Relaxed surfaces of Ba3AuO4 (Pmma)

Miller indices refer to the conventional cell with roughly a = 11.4 Å, b = 9.3 Å, c = 5.8 Å. A slab's termination, or an adsorbate's site, needn't be the most stable one. Unless it was free, the lattice is the bulk crystal's, which may come from another functional.

A (100) slab (4 Au, 12 Ba and 16 O atoms), relaxed in r2SCAN with the first 16 atoms held:
32
Lattice="5.8293 0 0 0 9.2464 0 0 0 25.6219" pbc="T T F"
Au 0 0 10.75
Ba 2.915 1.904 10.75
O 0 2.039 10.75
Ba 0 4.623 10.75
O 2.915 4.623 10.75
O 0 7.207 10.75
Ba 2.915 7.342 10.75
O 1.532 0 12.021
Au 3.544 0 13.601
Ba 0.347 1.907 13.601
O 3.449 2.052 13.601
O 0.363 4.623 13.601
Ba 3.109 4.623 13.601
O 3.449 7.195 13.601
Ba 0.347 7.339 13.601
O 1.532 0 15.18
Au 2.304 0 7.825
O 2.355 2.046 7.934
O 2.355 7.2 7.934
Ba 5.518 2.01 8.002
Ba 5.518 7.237 8.002
Ba 2.712 4.623 8.092
O 5.356 4.623 8.168
O 4.385 0 9.318
O 2.753 4.623 16.091
O 5.776 2.049 16.285
Ba 0.151 4.623 16.31
O 5.776 7.197 16.285
Au 5.739 0 16.384
Ba 2.943 1.935 16.473
Ba 2.943 7.311 16.473
O 4.098 0 17.511

A (001) slab (8 Au, 24 Ba and 32 O atoms), relaxed in r2SCAN:
64
Lattice="9.2464 0 0 0 11.4015 0 0 0 27.4587" pbc="T T F"
Ba 2.131 5.575 8.01
Ba 7.116 5.575 8.01
Au 0 3.048 8.3
Ba 4.623 2.751 8.432
O 2.023 3.117 8.373
O 7.224 3.117 8.373
O 4.623 5.215 8.4
O 0 6.866 8.932
O 0 9.918 9.5
Ba 1.935 8.655 10.475
Ba 7.311 8.655 10.475
Au 0 5.74 10.606
O 2.034 5.746 10.641
O 7.213 5.746 10.641
Ba 4.623 5.862 10.94
O 4.623 8.596 10.923
Au 0 11.352 10.852
O 4.623 2.707 10.997
O 2.047 11.379 10.979
O 7.199 11.379 10.979
Ba 1.873 2.8 11.098
Ba 7.373 2.8 11.098
Ba 4.623 11.311 11.093
O 0 4.531 12.195
O 0 1.343 12.307
Au 0 8.588 13.136
O 2.043 8.576 13.242
O 7.204 8.576 13.242
Ba 4.623 8.564 13.565
Ba 1.845 5.729 13.7
Ba 7.402 5.729 13.7
O 4.623 11.37 13.704
Ba 1.845 0.029 13.759
Ba 7.402 0.029 13.759
O 4.623 5.669 13.755
Ba 4.623 2.864 13.894
O 2.043 2.875 14.217
O 7.204 2.875 14.217
Au 0 2.887 14.322
O 0 7.043 15.152
O 0 10.232 15.264
Ba 4.623 5.611 16.366
Ba 1.873 8.501 16.361
Ba 7.373 8.501 16.361
Ba 4.623 0.161 16.519
O 4.623 2.895 16.536
O 2.047 5.679 16.48
O 7.199 5.679 16.48
O 4.623 8.407 16.462
Au 0 5.652 16.607
O 2.034 0.045 16.818
O 7.213 0.045 16.818
Au 0 0.04 16.852
Ba 1.935 2.955 16.983
Ba 7.311 2.955 16.983
O 0 4.217 17.959
O 0 1.166 18.526
Ba 4.623 8.452 19.026
O 2.023 8.818 19.086
O 7.224 8.818 19.086
O 4.623 10.915 19.059
Au 0 8.748 19.159
Ba 2.131 11.276 19.449
Ba 7.116 11.276 19.449

A (010) slab (8 Au, 24 Ba and 32 O atoms), relaxed in r2SCAN with the first 24 atoms held:
64
Lattice="5.8293 0 0 0 11.4015 0 0 0 31.7212" pbc="T T F"
Au 0 0 12.523
O 4.297 1.271 12.523
Au 2.285 2.85 12.523
O 4.297 4.43 12.523
Au 0 5.701 12.523
O 1.532 6.971 12.523
Au 3.544 8.551 12.523
O 1.532 10.131 12.523
Ba 2.915 0 14.427
Ba 5.482 2.85 14.431
Ba 2.915 5.701 14.427
Ba 0.347 8.551 14.431
O 0 0 14.563
O 2.38 2.85 14.575
O 0 5.701 14.563
O 3.449 8.551 14.575
Ba 0 0 17.146
O 2.915 0 17.146
Ba 2.72 2.85 17.146
O 5.466 2.85 17.146
Ba 0 5.701 17.146
O 2.915 5.701 17.146
O 0.363 8.551 17.146
Ba 3.109 8.551 17.146
Ba 2.869 2.85 7.932
Ba 2.961 8.551 7.932
Ba 0 0 7.957
O 2.915 0 8.043
Ba 0 5.701 7.957
O 2.915 5.701 8.043
O 5.455 2.85 8.063
O 0.374 8.551 8.063
O 0 0 10.47
O 2.425 2.85 10.455
O 0 5.701 10.47
O 3.404 8.551 10.455
Ba 2.915 0 10.631
Ba 5.516 2.85 10.648
Ba 2.915 5.701 10.631
Ba 0.314 8.551 10.648
O 0 0 19.733
O 2.387 2.85 19.695
O 0 5.701 19.733
O 3.442 8.551 19.695
Ba 2.915 0 19.86
Ba 5.479 2.85 19.856
Ba 2.915 5.701 19.86
Ba 0.351 8.551 19.856
Au 0 0 21.793
O 4.285 1.262 21.819
Au 2.256 2.85 21.752
O 4.285 4.439 21.819
Au 0 5.701 21.793
O 1.544 6.962 21.819
Au 3.573 8.551 21.752
O 1.544 10.14 21.819
Ba 2.915 0 23.675
Ba 5.501 2.85 23.69
Ba 2.915 5.701 23.675
Ba 0.329 8.551 23.69
O 0 0 23.819
O 2.32 2.85 23.788
O 0 5.701 23.819
O 3.509 8.551 23.788

A (101) slab (8 Au, 24 Ba and 32 O atoms), relaxed in r2SCAN with the first 25 atoms held:
64
Lattice="9.2464 0 0 0 12.8053 0 0 0 25.6983" pbc="T T F"
Au 0 2.654 11.483
O 2.039 2.654 11.483
Ba 4.623 2.654 11.483
O 7.207 2.654 11.483
Ba 1.904 9.056 11.483
O 4.623 9.056 11.483
Ba 7.342 9.056 11.483
Au 0 11.881 12.22
O 2.052 11.838 12.305
O 7.195 11.838 12.305
Ba 4.623 11.683 12.608
Ba 1.907 5.033 13.09
O 4.623 5.026 13.105
Ba 7.339 5.033 13.09
O 0 9.559 13.293
O 0 3.088 13.426
Ba 1.904 1.327 14.079
O 4.623 1.327 14.079
Ba 7.342 1.327 14.079
Au 0 7.729 14.079
O 2.039 7.729 14.079
Ba 4.623 7.729 14.079
O 7.207 7.729 14.079
O 0 12.371 14.731
O 0 5.9 14.865
O 0 5.775 7.919
Ba 1.91 7.641 8.047
Ba 7.336 7.641 8.047
O 4.623 7.802 8.337
O 0 12.285 8.463
Au 0 10.386 8.942
Ba 1.933 4.057 8.995
Ba 7.313 4.057 8.995
O 2.033 10.281 8.996
Ba 4.623 10.254 9.019
O 7.213 10.281 8.996
O 4.623 4.035 9.403
O 0 2.358 9.48
O 0 8.479 9.593
Ba 2.007 0.215 9.848
Ba 7.239 0.215 9.848
O 4.623 12.733 10.332
Ba 4.623 6.403 10.451
O 2.032 6.259 10.564
O 7.215 6.259 10.564
Au 0 6.197 10.651
Ba 1.884 10.362 15.224
Ba 7.362 10.362 15.224
Ba 4.623 3.801 15.397
O 4.623 10.401 15.529
O 2.076 3.705 15.715
O 7.17 3.705 15.715
Au 0 3.562 15.954
Ba 4.623 0.024 16.447
O 4.623 6.613 16.418
O 2.028 12.773 16.541
O 7.219 12.773 16.541
Au 0 0.059 16.636
Ba 1.98 6.277 16.592
Ba 7.267 6.277 16.592
O 2.027 8.786 17.416
O 7.22 8.786 17.416
Au 0 8.811 17.505
Ba 4.623 8.883 17.654
